Relaxed structures from a DFT study of HCl adsorbed on W(110)

They can include metastable forms and reference structures, such as a clean host or a free molecule. Learned potentials proposed many of the starting structures, and made any amorphous part.

A slab (ClHW64), relaxed in rev-vdW-DF2 with the first 32 atoms held:
66
Lattice="10.9878 0 0 -3.6626 10.3594 0 0 0 25" pbc="T T F"
W 0 0 6
W 2.747 0 6
W 5.494 0 6
W 8.241 0 6
W -0.916 2.59 6
W 1.831 2.59 6
W 4.578 2.59 6
W 7.325 2.59 6
W -1.831 5.18 6
W 0.916 5.18 6
W 3.663 5.18 6
W 6.41 5.18 6
W -2.747 7.769 6
W 0 7.769 6
W 2.747 7.769 6
W 5.494 7.769 6
W 0.916 1.295 8.243
W 3.663 1.295 8.243
W 6.41 1.295 8.243
W 9.156 1.295 8.243
W 0 3.885 8.243
W 2.747 3.885 8.243
W 5.494 3.885 8.243
W 8.241 3.885 8.243
W -0.916 6.475 8.243
W 1.831 6.475 8.243
W 4.578 6.475 8.243
W 7.325 6.475 8.243
W -1.831 9.064 8.243
W 0.916 9.064 8.243
W 3.663 9.064 8.243
W 6.41 9.064 8.243
W 0 0 10.49
W 2.739 0.005 10.492
W 5.493 -0.001 10.486
W 8.239 0 10.488
W -0.908 2.584 10.492
W 1.831 2.589 10.489
W 4.58 2.59 10.488
W 7.326 2.591 10.486
W -1.832 5.179 10.486
W 0.915 5.181 10.488
W 3.662 5.179 10.489
W 6.409 5.18 10.49
W -2.747 7.768 10.488
W 0.001 7.77 10.486
W 2.747 7.769 10.49
W 5.495 7.771 10.489
W 3.677 1.304 12.643
W 9.142 1.288 12.643
W 0.004 3.902 12.643
W -1.832 9.048 12.643
W 0.915 1.294 12.722
W 6.41 1.294 12.658
W 2.756 3.897 12.652
W 5.497 3.886 12.661
W 8.244 3.882 12.657
W -0.916 6.474 12.658
W 1.832 6.478 12.661
W 4.577 6.473 12.664
W 7.324 6.469 12.659
W 0.913 9.067 12.657
W 3.658 9.061 12.659
W 6.4 9.051 12.652
Cl 0.868 1.22 15.41
H 1.61 2.263 15.681

A slab (ClHW64), relaxed in rev-vdW-DF2 with the first 32 atoms held:
66
Lattice="10.9878 0 0 -3.6626 10.3594 0 0 0 25" pbc="T T F"
W 0 0 6
W 2.747 0 6
W 5.494 0 6
W 8.241 0 6
W -0.916 2.59 6
W 1.831 2.59 6
W 4.578 2.59 6
W 7.325 2.59 6
W -1.831 5.18 6
W 0.916 5.18 6
W 3.663 5.18 6
W 6.41 5.18 6
W -2.747 7.769 6
W 0 7.769 6
W 2.747 7.769 6
W 5.494 7.769 6
W 0.916 1.295 8.243
W 3.663 1.295 8.243
W 6.41 1.295 8.243
W 9.156 1.295 8.243
W 0 3.885 8.243
W 2.747 3.885 8.243
W 5.494 3.885 8.243
W 8.241 3.885 8.243
W -0.916 6.475 8.243
W 1.831 6.475 8.243
W 4.578 6.475 8.243
W 7.325 6.475 8.243
W -1.831 9.064 8.243
W 0.916 9.064 8.243
W 3.663 9.064 8.243
W 6.41 9.064 8.243
W 0 0.001 10.489
W 5.494 0.001 10.486
W 8.241 0 10.49
W 1.832 2.591 10.489
W 4.57 2.596 10.492
W 7.325 2.589 10.486
W 10.07 2.589 10.488
W -1.831 5.18 10.486
W 0.923 5.174 10.492
W 3.662 5.179 10.491
W 6.411 5.18 10.488
W -2.747 7.769 10.49
W -0.001 7.769 10.486
W 2.747 7.771 10.488
W 5.493 7.768 10.489
W -0.916 10.358 10.488
W 3.659 1.278 12.643
W -0.015 3.875 12.643
W 5.508 3.892 12.643
W 1.832 6.491 12.643
W 0.906 1.282 12.651
W 6.406 1.297 12.657
W 9.153 1.293 12.661
W 2.747 3.885 12.723
W 8.241 3.885 12.658
W -0.913 6.472 12.657
W 4.587 6.488 12.652
W 7.329 6.478 12.659
W -1.832 9.061 12.661
W 0.916 9.065 12.658
W 3.664 9.069 12.659
W 6.41 9.066 12.664
Cl 2.785 3.937 15.412
H 2.04 2.892 15.663

A slab (ClHW64), relaxed in rev-vdW-DF2 with the first 32 atoms held:
66
Lattice="10.9878 0 0 -3.6626 10.3594 0 0 0 25" pbc="T T F"
W 0 0 6
W 2.747 0 6
W 5.494 0 6
W 8.241 0 6
W -0.916 2.59 6
W 1.831 2.59 6
W 4.578 2.59 6
W 7.325 2.59 6
W -1.831 5.18 6
W 0.916 5.18 6
W 3.663 5.18 6
W 6.41 5.18 6
W -2.747 7.769 6
W 0 7.769 6
W 2.747 7.769 6
W 5.494 7.769 6
W 0.916 1.295 8.243
W 3.663 1.295 8.243
W 6.41 1.295 8.243
W 9.156 1.295 8.243
W 0 3.885 8.243
W 2.747 3.885 8.243
W 5.494 3.885 8.243
W 8.241 3.885 8.243
W -0.916 6.475 8.243
W 1.831 6.475 8.243
W 4.578 6.475 8.243
W 7.325 6.475 8.243
W -1.831 9.064 8.243
W 0.916 9.064 8.243
W 3.663 9.064 8.243
W 6.41 9.064 8.243
W 0 0 10.49
W 2.746 -0.001 10.486
W 5.494 0.001 10.489
W -0.915 2.591 10.489
W 1.831 2.588 10.488
W 4.579 2.591 10.486
W 7.325 2.59 10.49
W 0.916 5.181 10.489
W 3.655 5.185 10.492
W 6.409 5.179 10.486
W 9.155 5.179 10.488
W -2.746 7.77 10.486
W 0.008 7.764 10.492
W 2.747 7.769 10.491
W 5.495 7.77 10.488
W 4.577 10.358 10.489
W 2.743 3.868 12.643
W -0.931 6.465 12.643
W 4.593 6.482 12.643
W 0.916 9.08 12.643
W 0.915 1.291 12.661
W 3.663 1.295 12.658
W 6.411 1.3 12.659
W 9.157 1.296 12.664
W -0.009 3.872 12.651
W 5.491 3.887 12.657
W 8.237 3.883 12.661
W 1.832 6.475 12.722
W 7.325 6.475 12.658
W -1.828 9.062 12.657
W 3.672 9.078 12.652
W 6.414 9.067 12.659
Cl 1.876 6.536 15.412
H 1.101 5.515 15.672
